Relaxed structures: Pm-3n V3Sn(110) on C2/m CuAl(11-2)

3 cells of V3Sn(110) on 2 of CuAl(11-2), with [1-11] along [132]; the film is strained by +4.4% and +0.0% in the plane and −2.1% along its normal. The learned potential PET-MAD placed the film on the substrate, for up to three pairs of terminations. DFT then relaxed up to 6 Å on each side of the interface, with the rest of the substrate held and the rest of the film rigid, and the same atoms of each slab alone.

The interface (50 Al, 50 Cu, 24 Sn and 72 V atoms), relaxed in r2SCAN+rVV10:
196
Lattice="0.0101 8.5358 0 -12.6045 0 0 0 0 38.4" pbc="T T F"
Cu -6.445 2.553 6.621
Cu -0.143 2.553 6.621
Cu -10.775 1.187 7.006
Cu -4.473 1.187 7.006
Al -10.684 3.657 7.16
Al -4.382 3.657 7.16
Al -11.356 7.318 7.308
Al -5.054 7.318 7.308
Cu -9.426 5.827 7.45
Cu -3.124 5.827 7.45
Al -8.885 8.312 7.365
Al -2.582 8.312 7.365
Cu -8.611 2.217 7.715
Cu -2.309 2.217 7.715
Al -7.396 4.437 7.723
Al -1.094 4.437 7.723
Al -6.503 0.803 8.273
Al -0.201 0.803 8.273
Cu -7.279 6.84 8.301
Cu -0.977 6.84 8.301
Cu -11.571 5.375 8.786
Cu -5.268 5.375 8.786
Cu -9.499 4.062 9.367
Cu -3.197 4.062 9.367
Al -10.249 1.536 9.456
Al -3.946 1.536 9.456
Al -9.521 6.561 9.783
Al -3.219 6.561 9.783
Cu -8.156 0.136 9.931
Cu -1.854 0.136 9.931
Al -7.698 2.659 10.026
Al -1.395 2.659 10.026
Cu -7.303 5.136 10.243
Cu -1.001 5.136 10.243
Al -12.227 7.273 10.333
Al -5.925 7.273 10.333
Al -11.468 3.747 10.735
Al -5.166 3.747 10.735
Cu -12.271 1.229 10.806
Cu -5.969 1.229 10.806
Cu -10.216 8.36 11.349
Cu -3.914 8.36 11.349
Al -8.966 4.455 11.9
Al -2.664 4.455 11.9
Cu -8.183 6.973 11.873
Cu -1.881 6.973 11.873
Al -8.198 0.922 12.29
Al -1.896 0.922 12.29
Cu -6.839 3.048 12.413
Cu -0.537 3.048 12.413
Al -6.409 5.558 12.576
Al -0.107 5.558 12.576
Cu -12.281 8.068 12.739
Cu -5.978 8.068 12.739
Al -10.932 1.658 12.862
Al -4.63 1.658 12.862
Cu -10.968 4.075 13.232
Al -10.177 6.829 13.241
Cu -4.645 4.123 13.26
Al -3.802 6.692 13.292
Cu -8.879 2.704 13.845
Cu -2.551 2.887 13.821
Cu -6.882 1.363 14.366
Al -7.698 7.359 14.399
Cu -0.545 1.405 14.463
Al -1.211 7.095 14.57
Al -2.916 0.657 14.794
Al -9.328 4.852 14.848
Cu -5.514 5.994 14.839
Al -6.695 3.83 14.866
Cu -11.696 5.887 14.852
Al -0.581 3.978 15.105
Cu -4.671 2.387 15.186
Cu -10.944 2.642 15.325
Al -3.519 4.606 15.438
Al -5.381 8.343 15.388
Al -11.512 0.094 15.728
Al -8.908 0.959 15.844
Cu -9.631 7.016 15.823
Cu -3.377 6.977 15.863
Cu -7.415 5.7 16.299
Cu -2.395 2.636 16.358
Al -6.352 1.983 16.897
Cu -10.745 4.811 16.941
Al -1.617 8.399 16.931
Cu -3.982 0.868 17.049
Al -8.636 3.515 17.015
Cu -12.447 6.682 16.99
Cu -5.182 5.413 17.433
Al -0.364 2.375 17.466
Al -7.04 7.904 17.636
Cu -10.606 1.943 17.666
Cu -2.562 5.157 17.651
Cu -9.677 8.194 17.908
Al -4.128 3.139 18.2
Cu -8.217 1.58 18.421
Al -8.549 5.884 18.41
Al -3.973 7.392 18.383
Al -0.038 4.716 18.503
Al -12.21 0.153 18.567
V -6.737 3.819 19
V -2.356 1.07 19.088
V -5.572 0.965 19.168
V -1.418 6.845 19.195
V -10.032 3.834 19.265
V -10.948 6.481 19.26
V -1.961 3.697 19.876
V -6.148 6.611 19.875
V -4.026 5.232 19.971
V -10.217 0.951 20.131
V -12.326 2.39 20.097
V -8.179 8.013 20.13
V -4.452 2.317 20.693
V -7.704 2.385 20.764
V -8.696 5.098 20.833
V -3.448 8.081 20.803
V -11.859 5.199 20.899
V -0.266 7.985 20.913
Sn -6.084 4.438 21.623
Sn -6.059 0.219 21.7
Sn -1.881 1.622 21.695
Sn -1.92 5.869 21.665
Sn -10.272 3.067 21.81
Sn -10.27 7.287 21.76
V -8.676 0.902 22.43
V -3.51 3.757 22.425
V -7.65 6.61 22.435
V -4.508 6.561 22.426
V -11.891 0.944 22.463
V -0.327 3.74 22.463
V -3.971 0.889 23.345
V -8.135 3.752 23.357
V -12.417 6.577 23.353
V -1.866 8.027 23.439
V -6.061 2.35 23.451
V -10.264 5.185 23.5
V -10.766 2.288 24.341
V -1.358 2.328 24.296
V -2.36 5.14 24.264
V -5.562 5.17 24.256
V -9.75 8.021 24.329
V -6.545 7.983 24.289
Sn -12.365 0.178 25.055
Sn -8.163 1.6 25.056
Sn -3.958 3.023 25.055
Sn -12.361 4.446 25.056
Sn -8.156 5.869 25.055
Sn -3.954 7.291 25.056
V -5.562 0.914 25.86
V -2.359 0.867 25.858
V -6.557 3.713 25.858
V -9.76 3.759 25.86
V -10.755 6.558 25.858
V -1.354 6.604 25.86
V -10.265 0.889 26.72
V -1.859 3.735 26.72
V -6.057 6.58 26.72
V -12.364 2.311 26.801
V -3.958 5.156 26.801
V -8.156 8.002 26.801
V -7.663 2.347 27.67
V -4.46 2.283 27.671
V -8.658 5.128 27.671
V -11.861 5.192 27.67
V -3.454 8.037 27.67
V -0.251 7.973 27.671
Sn -6.075 0.18 28.428
Sn -1.85 1.599 28.431
Sn -10.274 3.025 28.428
Sn -6.048 4.444 28.431
Sn -1.867 5.871 28.428
Sn -10.246 7.289 28.431
V -8.711 0.829 29.327
V -11.819 0.956 29.326
V -0.305 3.674 29.327
V -3.413 3.801 29.326
V -4.503 6.519 29.327
V -7.611 6.646 29.326
V -3.965 0.89 30.031
V -8.163 3.735 30.031
V -12.361 6.58 30.031
V -6.06 2.31 30.141
V -10.258 5.156 30.141
V -1.852 8.001 30.141
V -10.778 2.325 31
V -1.341 2.309 31.002
V -5.539 5.154 31.002
V -2.372 5.171 31
V -9.738 8 31.002
V -6.57 8.016 31
Sn -12.355 0.152 31.882
Sn -8.17 1.628 31.883
Sn -3.949 2.997 31.882
Sn -12.368 4.473 31.883
Sn -8.147 5.843 31.882
Sn -3.962 7.319 31.883

The strained slab of Pm-3n V3Sn(110) alone (24 Sn and 72 V atoms), relaxed in r2SCAN+rVV10:
96
Lattice="0.0101 8.5358 0 -12.6045 0 0 0 0 25.92" pbc="T T F"
V -5.033 1.079 6.644
V -2.047 1.159 6.605
V -9.242 3.939 6.647
V -6.234 4.005 6.602
V -0.856 6.784 6.65
V -10.416 6.851 6.6
V -10.183 0.843 7.456
V -12.536 2.521 7.495
V -1.783 3.688 7.459
V -4.125 5.365 7.49
V -5.974 6.529 7.457
V -8.326 8.208 7.489
V -4.411 2.346 8.028
V -8.608 5.192 8.028
V -0.212 8.038 8.027
V -7.689 2.475 8.063
V -11.892 5.32 8.065
V -3.475 8.165 8.06
Sn -6.088 0.29 9.04
Sn -10.289 3.136 9.043
Sn -1.884 5.979 9.049
Sn -1.877 1.563 9.195
Sn -6.073 4.406 9.193
Sn -10.274 7.252 9.19
V -11.817 0.941 9.828
V -8.712 0.934 9.786
V -3.41 3.785 9.831
V -0.305 3.78 9.788
V -7.607 6.63 9.83
V -4.506 6.624 9.79
V -4.007 0.903 10.736
V -8.205 3.748 10.735
V -12.404 6.593 10.735
V -6.085 2.311 10.905
V -10.284 5.158 10.906
V -1.878 8.003 10.907
V -10.793 2.33 11.62
V -2.387 5.175 11.624
V -6.584 8.021 11.619
V -1.388 2.368 11.693
V -5.586 5.213 11.691
V -9.785 8.058 11.689
Sn -12.394 0.203 12.435
Sn -8.193 1.626 12.436
Sn -3.988 3.049 12.435
Sn -12.391 4.471 12.436
Sn -8.186 5.894 12.435
Sn -3.984 7.316 12.436
V -5.592 0.939 13.24
V -2.389 0.893 13.238
V -6.587 3.738 13.238
V -9.79 3.784 13.24
V -10.785 6.583 13.238
V -1.384 6.63 13.24
V -10.295 0.915 14.1
V -1.889 3.76 14.1
V -6.087 6.605 14.1
V -12.394 2.337 14.181
V -3.987 5.182 14.181
V -8.185 8.027 14.181
V -7.692 2.372 15.05
V -11.891 5.217 15.05
V -3.484 8.063 15.05
V -4.489 2.308 15.05
V -8.688 5.153 15.05
V -0.281 7.998 15.05
Sn -6.105 0.206 15.808
Sn -1.879 1.624 15.811
Sn -10.303 3.051 15.808
Sn -6.078 4.469 15.811
Sn -1.897 5.896 15.808
Sn -10.276 7.315 15.811
V -8.741 0.854 16.707
V -11.849 0.981 16.706
V -0.335 3.699 16.707
V -3.443 3.826 16.706
V -4.533 6.545 16.707
V -7.641 6.671 16.706
V -3.995 0.915 17.411
V -8.193 3.76 17.411
V -12.391 6.606 17.411
V -6.09 2.336 17.521
V -10.288 5.181 17.521
V -1.882 8.026 17.521
V -1.371 2.334 18.382
V -10.808 2.351 18.38
V -5.569 5.18 18.382
V -2.402 5.196 18.38
V -9.767 8.025 18.382
V -6.6 8.041 18.38
Sn -12.385 0.178 19.262
Sn -8.2 1.653 19.264
Sn -3.978 3.023 19.262
Sn -12.398 4.499 19.264
Sn -8.177 5.868 19.262
Sn -3.991 7.344 19.264

The interface (50 Al, 50 Cu, 24 Sn and 72 V atoms), relaxed in r2SCAN+rVV10:
196
Lattice="0.0101 8.5358 0 -12.6045 0 0 0 0 38.4" pbc="T T F"
Cu -10.741 1.138 6.712
Cu -4.439 1.138 6.712
Al -11.347 7.365 7.047
Al -5.045 7.365 7.047
Al -8.84 8.29 7.043
Al -2.538 8.29 7.043
Al -10.896 3.488 7.09
Al -4.593 3.488 7.09
Cu -9.396 5.741 7.148
Cu -3.094 5.741 7.148
Cu -8.658 2.247 7.423
Cu -2.356 2.247 7.423
Al -7.312 4.324 7.498
Al -1.01 4.324 7.498
Al -6.521 1.038 7.843
Al -0.219 1.038 7.843
Cu -7.27 6.806 7.986
Cu -0.968 6.806 7.986
Cu -11.564 5.389 8.458
Cu -5.262 5.389 8.458
Cu -9.486 4.082 9.093
Cu -3.184 4.082 9.093
Al -10.244 1.5 9.182
Al -3.941 1.5 9.182
Al -9.501 6.582 9.451
Al -3.199 6.582 9.451
Cu -8.116 0.141 9.589
Cu -1.814 0.141 9.589
Al -7.719 2.647 9.751
Al -1.416 2.647 9.751
Cu -7.295 5.143 9.96
Cu -0.993 5.143 9.96
Al -12.22 7.286 10.01
Al -5.918 7.286 10.01
Al -11.478 3.74 10.413
Al -5.176 3.74 10.413
Cu -12.274 1.224 10.498
Cu -5.972 1.224 10.498
Cu -10.212 8.35 11.043
Cu -3.909 8.35 11.043
Al -8.966 4.455 11.594
Al -2.664 4.455 11.594
Cu -8.173 6.975 11.565
Cu -1.871 6.975 11.565
Al -8.198 0.922 11.983
Al -1.896 0.922 11.983
Cu -6.839 3.048 12.107
Cu -0.537 3.048 12.107
Al -6.409 5.558 12.269
Al -0.107 5.558 12.269
Cu -12.281 8.068 12.432
Cu -5.978 8.068 12.432
Al -10.932 1.658 12.556
Al -4.63 1.658 12.556
Al -10.154 6.661 12.945
Al -3.852 6.661 12.945
Cu -10.937 4.144 12.972
Cu -4.635 4.144 12.972
Cu -8.854 2.73 13.534
Cu -2.59 2.845 13.495
Al -7.682 7.38 14.027
Cu -6.805 1.324 14.103
Cu -0.678 1.296 14.134
Al -1.312 7.183 14.137
Al -3.083 0.596 14.495
Al -6.766 3.819 14.611
Al -0.494 3.75 14.619
Cu -11.791 5.934 14.634
Cu -5.504 5.926 14.591
Cu -4.682 2.416 14.928
Al -9.503 4.697 14.856
Al -11.443 0.099 15.044
Cu -10.899 2.477 14.954
Al -3.476 4.62 15.245
Cu -9.637 7.126 15.337
Al -5.521 8.171 15.428
Al -8.818 0.996 15.582
Cu -3.306 7.002 15.707
Cu -2.382 2.565 15.989
Cu -7.489 5.878 16.001
Cu -1.143 5.628 16.124
Al -1.322 0.267 16.492
Cu -11.617 4.199 16.608
Al -6.281 1.931 16.713
Cu -3.927 0.832 16.83
Al -8.292 3.654 16.988
Al -11.819 6.88 16.987
Cu -9.786 5.562 17.133
Cu -5.412 5.371 17.366
Al -10.637 2.006 17.499
Cu -2.833 5.153 17.647
Cu -6.81 7.944 17.601
Cu -9.492 8.102 17.629
Al -0.727 2.842 17.652
Al -4.04 3.072 18.036
Cu -8.204 1.582 18.231
Al -4.194 7.401 18.188
Cu -12.292 0.349 18.335
Al -7.909 5.902 18.5
Al -1.591 7.097 18.687
V -2.374 1.125 18.916
V -12.572 5.101 18.897
V -6.507 3.599 19.03
V -5.509 1.04 19.061
V -9.738 3.893 19.173
V -10.565 6.558 19.288
V -10.166 0.835 19.933
V -1.926 3.606 19.864
V -3.918 5.192 19.882
V -12.201 2.397 19.976
V -5.937 6.608 20.001
V -8.003 8.134 20.019
V -7.525 2.327 20.641
V -4.25 2.293 20.588
V -3.383 8.073 20.606
V -12.53 7.892 20.707
V -8.508 5.081 20.832
V -11.477 5.162 20.947
Sn -1.681 1.472 21.549
Sn -1.679 5.876 21.461
Sn -5.86 0.253 21.627
Sn -5.887 4.361 21.594
Sn -10.074 2.949 21.678
Sn -9.982 7.311 21.75
V -11.701 0.854 22.336
V -3.234 3.738 22.314
V -4.31 6.558 22.301
V -8.436 0.886 22.366
V -0.172 3.654 22.36
V -7.374 6.597 22.368
V -12.223 6.57 23.218
V -3.756 0.861 23.251
V -7.975 3.723 23.281
V -1.676 7.95 23.332
V -5.883 2.306 23.405
V -10.083 5.129 23.387
V -2.16 5.12 24.133
V -10.599 2.266 24.24
V -1.18 2.315 24.158
V -5.389 5.156 24.181
V -6.367 7.974 24.195
V -9.573 8.03 24.282
Sn -12.186 0.159 24.957
Sn -7.984 1.581 24.959
Sn -3.78 3.005 24.957
Sn -12.182 4.427 24.959
Sn -7.978 5.85 24.957
Sn -3.776 7.272 24.959
V -2.18 0.849 25.76
V -5.384 0.895 25.763
V -9.582 3.74 25.763
V -6.379 3.694 25.76
V -10.577 6.539 25.76
V -1.175 6.585 25.763
V -10.087 0.871 26.623
V -1.681 3.716 26.623
V -5.879 6.561 26.623
V -12.185 2.292 26.704
V -3.779 5.138 26.704
V -7.977 7.983 26.704
V -7.484 2.328 27.572
V -4.281 2.264 27.573
V -8.479 5.109 27.573
V -11.682 5.173 27.572
V -3.276 8.018 27.572
V -0.073 7.954 27.573
Sn -5.897 0.161 28.331
Sn -1.671 1.58 28.334
Sn -10.095 3.007 28.331
Sn -5.869 4.425 28.334
Sn -1.689 5.852 28.331
Sn -10.067 7.27 28.334
V -8.533 0.81 29.23
V -11.641 0.937 29.229
V -0.126 3.655 29.23
V -3.235 3.782 29.229
V -4.324 6.501 29.23
V -7.433 6.627 29.229
V -3.787 0.871 29.934
V -7.985 3.716 29.934
V -12.183 6.562 29.934
V -5.881 2.292 30.044
V -10.08 5.137 30.044
V -1.673 7.982 30.044
V -10.6 2.307 30.903
V -1.163 2.29 30.905
V -5.361 5.136 30.905
V -2.193 5.152 30.903
V -9.559 7.981 30.905
V -6.392 7.997 30.903
Sn -12.177 0.134 31.785
Sn -7.991 1.609 31.786
Sn -3.77 2.979 31.785
Sn -12.189 4.455 31.786
Sn -7.968 5.824 31.785
Sn -3.783 7.3 31.786

The interface (50 Al, 50 Cu, 24 Sn and 72 V atoms), relaxed in r2SCAN+rVV10:
196
Lattice="0.0101 8.5358 0 -12.6045 0 0 0 0 40.32" pbc="T T F"
Cu -10.741 1.138 7.423
Cu -4.439 1.138 7.423
Al -10.896 3.488 7.802
Al -4.593 3.488 7.802
Al -11.347 7.365 7.758
Al -5.045 7.365 7.758
Al -8.84 8.29 7.755
Al -2.538 8.29 7.755
Cu -9.396 5.741 7.859
Cu -3.094 5.741 7.859
Cu -8.658 2.247 8.134
Cu -2.356 2.247 8.134
Al -7.312 4.324 8.21
Al -1.01 4.324 8.21
Al -6.521 1.038 8.555
Al -0.219 1.038 8.555
Cu -7.27 6.806 8.698
Cu -0.968 6.806 8.698
Cu -11.564 5.389 9.17
Cu -5.262 5.389 9.17
Cu -9.486 4.082 9.805
Cu -3.184 4.082 9.805
Al -10.244 1.5 9.894
Al -3.941 1.5 9.894
Al -9.501 6.582 10.162
Al -3.199 6.582 10.162
Cu -8.116 0.141 10.3
Cu -1.814 0.141 10.3
Al -7.719 2.647 10.462
Al -1.416 2.647 10.462
Cu -7.295 5.143 10.672
Cu -0.993 5.143 10.672
Al -12.22 7.286 10.721
Al -5.918 7.286 10.721
Al -11.478 3.74 11.125
Al -5.176 3.74 11.125
Cu -12.274 1.224 11.209
Cu -5.972 1.224 11.209
Cu -10.212 8.35 11.755
Cu -3.909 8.35 11.755
Al -8.966 4.455 12.305
Al -2.664 4.455 12.305
Cu -8.173 6.975 12.277
Cu -1.871 6.975 12.277
Al -8.198 0.922 12.694
Al -1.896 0.922 12.694
Cu -6.839 3.048 12.818
Cu -0.537 3.048 12.818
Al -6.409 5.558 12.981
Al -0.107 5.558 12.981
Cu -12.281 8.068 13.144
Cu -5.978 8.068 13.144
Al -10.932 1.658 13.267
Al -4.63 1.658 13.267
Cu -10.937 4.144 13.684
Cu -4.635 4.144 13.684
Al -10.154 6.661 13.656
Al -3.852 6.661 13.656
Cu -2.58 2.827 14.233
Cu -8.875 2.773 14.258
Al -7.687 7.324 14.733
Cu -6.803 1.312 14.753
Cu -0.591 1.389 14.799
Al -1.344 7.301 14.794
Al -6.848 3.828 15.308
Al -0.575 3.851 15.261
Cu -11.806 5.997 15.326
Cu -5.495 5.887 15.369
Al -2.894 0.752 15.53
Al -11.445 8.484 15.473
Cu -4.649 2.429 15.597
Cu -10.908 2.419 15.751
Al -9.473 4.621 15.807
Al -3.264 4.688 15.775
Al -5.491 8.209 16.075
Al -8.772 1.008 16.158
Cu -3.342 7.048 16.216
Cu -9.62 7.111 16.21
Cu -1.173 5.816 16.813
Cu -2.521 2.695 17.025
Cu -7.285 6.454 17.019
Cu -11.725 4.346 17.136
Al -6.305 1.846 17.273
Cu -5.19 4.049 17.316
Al -0.152 1.849 17.386
Cu -10.63 0.535 17.667
Cu -4.05 0.968 17.786
Al -11.762 6.905 17.803
Al -1.62 8.144 17.759
Al -7.625 4.149 17.975
Cu -9.611 5.535 18.102
Al -10.248 2.773 18.332
Cu -3.055 5.502 18.276
Cu -8.69 8.079 18.442
Al -1.227 3.926 18.62
Cu -6.213 8.2 18.646
Al -5.408 5.879 18.748
Cu -12.33 0.355 19.318
Al -3.792 3.385 19.348
Sn -7.748 1.775 19.492
Sn -3.589 7.724 19.583
Sn -11.599 4.828 19.728
Al -7.814 6.246 19.674
V -2.006 1.53 19.861
V -1.035 6.647 20.006
V -10.456 7.228 20.203
V -5.134 1.327 20.27
V -9.056 4.009 20.298
V -6.274 4.03 20.297
V -10.045 1.159 20.845
V -12.158 2.455 20.915
V -1.625 4.169 21.12
V -3.692 5.48 21.145
V -5.755 6.977 21.199
V -7.857 8.329 21.249
V -12.522 8.325 21.745
V -4.145 2.701 21.834
V -7.412 2.759 21.969
V -8.371 5.511 22.037
V -3.241 8.533 22.023
V -11.628 5.722 22.123
Sn -1.55 1.946 22.704
Sn -10.097 3.378 22.72
Sn -1.619 6.365 22.742
Sn -5.798 0.655 22.814
Sn -5.755 4.787 22.831
Sn -9.962 7.705 22.819
V -11.61 1.255 23.519
V -3.109 4.138 23.521
V -4.219 6.98 23.532
V -8.411 1.278 23.575
V -0.068 4.117 23.567
V -7.333 6.981 23.55
V -3.65 1.29 24.405
V -7.92 4.114 24.412
V -12.084 6.965 24.411
V -9.995 5.543 24.544
V -1.58 8.431 24.545
V -5.784 2.712 24.608
V -10.485 2.686 25.359
V -1.083 2.729 25.361
V -2.079 5.531 25.359
V -5.281 5.574 25.361
V -9.479 8.419 25.361
V -6.277 8.377 25.359
Sn -12.087 0.575 26.165
Sn -7.885 1.997 26.164
Sn -3.681 3.42 26.165
Sn -12.083 4.842 26.164
Sn -7.879 6.265 26.165
Sn -3.677 7.687 26.164
V -5.286 1.307 26.967
V -2.083 1.261 26.97
V -6.281 4.106 26.97
V -9.485 4.153 26.967
V -10.48 6.952 26.97
V -1.078 6.998 26.967
V -9.987 1.315 27.738
V -1.58 4.16 27.738
V -5.779 7.005 27.738
V -12.062 2.718 27.858
V -3.656 5.563 27.858
V -7.854 8.408 27.858
V -7.337 2.709 28.805
V -4.232 2.688 28.785
V -8.43 5.534 28.785
V -11.535 5.554 28.805
V -3.129 8.399 28.805
V -0.024 8.379 28.785
Sn -5.77 0.517 29.531
Sn -1.579 2.08 29.465
Sn -9.968 3.363 29.531
Sn -5.777 4.925 29.465
Sn -1.562 6.208 29.531
Sn -9.975 7.771 29.465
V -11.61 1.368 30.471
V -3.204 4.214 30.471
V -7.402 7.059 30.471
V -8.391 1.209 30.557
V -12.589 4.054 30.557
V -4.183 6.899 30.557
V -3.616 1.258 31.097
V -5.779 2.754 31.125
V -7.814 4.103 31.097
V -9.977 5.599 31.125
V -12.013 6.948 31.097
V -1.571 8.444 31.125
V -10.915 2.801 32.01
V -2.509 5.646 32.01
V -6.707 8.492 32.01
V -1.204 2.519 32.063
V -5.403 5.365 32.063
V -9.601 8.21 32.063
Sn -12.166 0.463 33.032
Sn -3.76 3.308 33.032
Sn -7.958 6.154 33.032

The strained slab of Pm-3n V3Sn(110) alone (24 Sn and 72 V atoms), relaxed in r2SCAN+rVV10:
96
Lattice="0.0101 8.5358 0 -12.6045 0 0 0 0 26.88" pbc="T T F"
Sn -7.846 1.9 6.576
Sn -12.043 4.745 6.575
Sn -3.637 7.592 6.577
V -5.322 0.981 7.475
V -2.76 1.632 7.529
V -9.52 3.826 7.475
V -6.954 4.473 7.53
V -1.113 6.671 7.474
V -11.154 7.32 7.529
V -11.957 2.663 8.448
V -3.551 5.508 8.448
V -7.748 8.353 8.448
V -9.927 1.427 8.477
V -1.521 4.273 8.477
V -5.719 7.118 8.477
V -3.279 0.025 9.148
V -4.124 2.716 9.082
V -7.477 2.869 9.148
V -8.321 5.56 9.081
V -11.675 5.715 9.147
V -12.518 8.406 9.082
Sn -1.544 1.994 10.015
Sn -5.742 4.841 10.015
Sn -9.94 7.685 10.015
Sn -5.822 0.776 10.115
Sn -10.02 3.621 10.114
Sn -1.614 6.467 10.114
V -11.504 1.368 10.804
V -8.469 1.385 10.808
V -3.098 4.214 10.804
V -0.063 4.23 10.808
V -7.295 7.059 10.803
V -4.261 7.075 10.807
V -3.655 1.349 11.694
V -7.853 4.194 11.694
V -12.051 7.039 11.693
V -5.735 2.817 11.882
V -9.933 5.662 11.882
V -1.526 8.508 11.882
V -10.421 2.739 12.631
V -1.019 2.782 12.632
V -5.217 5.627 12.632
V -2.015 5.584 12.631
V -6.213 8.43 12.631
V -9.416 8.472 12.632
Sn -12.023 0.627 13.436
Sn -7.822 2.05 13.435
Sn -3.617 3.473 13.436
Sn -12.02 4.895 13.435
Sn -7.815 6.318 13.436
Sn -3.613 7.74 13.435
V -2.019 1.314 14.241
V -5.223 1.36 14.238
V -9.421 4.206 14.238
V -6.218 4.159 14.241
V -10.416 7.005 14.241
V -1.014 7.051 14.238
V -9.923 1.368 15.009
V -1.517 4.213 15.009
V -5.715 7.058 15.009
V -11.998 2.771 15.129
V -3.592 5.616 15.129
V -7.79 8.461 15.129
V -4.168 2.741 16.056
V -7.274 2.762 16.076
V -11.472 5.607 16.076
V -8.366 5.586 16.056
V -12.565 8.432 16.056
V -3.065 8.452 16.076
Sn -1.515 2.133 16.736
Sn -5.713 4.978 16.736
Sn -9.911 7.824 16.736
Sn -5.706 0.57 16.802
Sn -9.904 3.416 16.802
Sn -1.498 6.261 16.802
V -11.546 1.421 17.742
V -3.14 4.266 17.742
V -7.338 7.112 17.742
V -8.327 1.262 17.828
V -12.525 4.107 17.828
V -4.119 6.952 17.828
V -3.553 1.311 18.368
V -5.715 2.807 18.396
V -7.751 4.156 18.368
V -9.914 5.652 18.396
V -11.949 7.001 18.368
V -1.507 8.497 18.396
V -6.653 0.009 19.281
V -1.141 2.572 19.334
V -10.852 2.854 19.281
V -5.339 5.418 19.334
V -2.445 5.699 19.281
V -9.537 8.263 19.334
Sn -12.102 0.516 20.303
Sn -3.696 3.361 20.303
Sn -7.894 6.207 20.303
